Relaxed surfaces of La4CuGaP2F2 (P63/mmc)

Miller indices refer to the conventional cell with roughly a = 4.2 Å, c = 29.1 Å. A slab's termination, or an adsorbate's site, needn't be the most stable one. Unless it was free, the lattice is the bulk crystal's, which may come from another functional.

A (0001) slab with F4La2 beyond the crystal's formula (4 Cu, 12 F, 4 Ga, 18 La and 8 P atoms), relaxed in r2SCAN:
46
Lattice="4.234 0 0 0 7.3335 0 0 0 48.7317" pbc="T T F"
La 2.117 6.239 7.997
F 0 5.264 8.749
F 2.117 0.899 8.893
F 2.117 5.888 10.324
F 0 2.508 10.528
La 2.117 1.311 11.354
La 0 4.817 11.416
P 0 7.332 12.961
P 2.117 3.664 13.062
La 2.117 6.131 14.843
La 0 2.425 14.892
Ga 2.117 1.219 17.004
Cu 2.117 3.668 16.993
Ga 0 4.894 16.967
Cu 0 7.331 17.003
La 0 2.448 19.12
La 2.117 6.108 19.113
P 2.117 3.668 20.972
P 0 7.333 20.968
La 2.117 1.221 22.575
La 0 4.891 22.578
F 0 2.444 23.642
F 2.117 6.112 23.643
F 2.117 1.222 25.088
F 0 4.89 25.09
La 0 2.443 26.154
La 2.117 6.112 26.156
P 0 0.001 27.764
P 2.117 3.665 27.76
La 2.117 1.226 29.619
La 0 4.886 29.612
Cu 0 0.002 31.729
Cu 2.117 3.666 31.739
Ga 2.117 6.114 31.728
Ga 0 2.44 31.765
La 0 4.908 33.84
La 2.117 1.203 33.889
P 2.117 3.669 35.67
P 0 0.002 35.771
La 0 2.517 37.315
La 2.117 6.023 37.378
F 0 4.826 38.204
F 2.117 1.445 38.408
F 2.117 6.435 39.838
F 0 2.069 39.983
La 2.117 1.094 40.735

A (0001) slab (2 Cu, 4 F, 2 Ga, 8 La and 4 P atoms), relaxed in r2SCAN:
20
Lattice="4.234 0 0 -2.117 3.6668 0 0 0 43.7064" pbc="T T F"
F 2.117 1.222 7.914
La 0 2.445 8.906
P 0 0 10.509
La 2.117 1.222 12.367
Cu 0 0 14.483
Ga 0 2.445 14.482
La 2.117 1.222 16.6
P 0 0 18.459
La 0 2.445 20.064
F 2.117 1.222 21.13
F 0 2.445 22.576
La 2.117 1.222 23.642
P 0 0 25.248
La 0 2.445 27.106
Cu 0 0 29.223
Ga 2.117 1.222 29.224
La 0 2.445 31.339
P 0 0 33.197
La 2.117 1.222 34.8
F 0 2.445 35.793

A (0001) slab with F2La4P2 beyond the crystal's formula (2 Cu, 6 F, 2 Ga, 12 La and 6 P atoms), relaxed in r2SCAN:
28
Lattice="4.234 0 0 -2.117 3.6668 0 0 0 55.6474" pbc="T T F"
La 2.117 1.222 7.99
P 0 0 9.645
La 0 2.445 11.276
F 2.117 1.222 12.394
F 0 2.445 13.828
La 2.117 1.222 14.859
P 0 0 16.48
La 0 2.445 18.341
Ga 2.117 1.222 20.45
Cu 0 0 20.463
La 0 2.445 22.572
P 0 0 24.43
La 2.117 1.222 26.034
F 0 2.445 27.101
F 2.117 1.222 28.547
La 0 2.445 29.613
P 0 0 31.218
La 2.117 1.222 33.075
Cu 0 0 35.184
Ga 0 2.445 35.197
La 2.117 1.222 37.307
P 0 0 39.167
La 0 2.445 40.788
F 2.117 1.222 41.82
F 0 2.445 43.253
La 2.117 1.222 44.372
P 0 0 46.002
La 0 2.445 47.657

A (0001) slab with CuGaLa2 beyond the crystal's formula (3 Cu, 4 F, 3 Ga, 10 La and 4 P atoms), relaxed in r2SCAN:
24
Lattice="4.234 0 0 -2.117 3.6668 0 0 0 49.4134" pbc="T T F"
La 2.117 1.222 8.129
Ga 0 2.445 9.891
Cu 0 0 10.062
La 2.117 1.222 12.132
P 0 0 13.93
La 0 2.445 15.545
F 2.117 1.222 16.621
F 0 2.445 18.069
La 2.117 1.222 19.122
P 0 0 20.732
La 0 2.445 22.591
Cu 0 0 24.707
Ga 2.117 1.222 24.707
La 0 2.445 26.822
P 0 0 28.682
La 2.117 1.222 30.292
F 0 2.445 31.345
F 2.117 1.222 32.792
La 0 2.445 33.868
P 0 0 35.483
La 2.117 1.222 37.281
Cu 0 0 39.352
Ga 0 2.445 39.523
La 2.117 1.222 41.284

A (0001) slab with CuGaLa4P2 beyond the crystal's formula (3 Cu, 4 F, 3 Ga, 12 La and 6 P atoms), relaxed in r2SCAN:
28
Lattice="4.234 0 0 -2.117 3.6668 0 0 0 56.329" pbc="T T F"
La 2.117 1.222 7.958
P 0 0 9.463
La 0 2.445 11.257
Cu 0 0 13.396
Ga 2.117 1.222 13.456
La 0 2.445 15.535
P 0 0 17.41
La 2.117 1.222 19.007
F 0 2.445 20.076
F 2.117 1.222 21.52
La 0 2.445 22.585
P 0 0 24.19
La 2.117 1.222 26.049
Cu 0 0 28.165
Ga 0 2.445 28.165
La 2.117 1.222 30.28
P 0 0 32.139
La 0 2.445 33.744
F 2.117 1.222 34.809
F 0 2.445 36.253
La 2.117 1.222 37.322
P 0 0 38.919
La 0 2.445 40.794
Cu 0 0 42.933
Ga 2.117 1.222 42.873
La 0 2.445 45.072
P 0 0 46.866
La 2.117 1.222 48.371
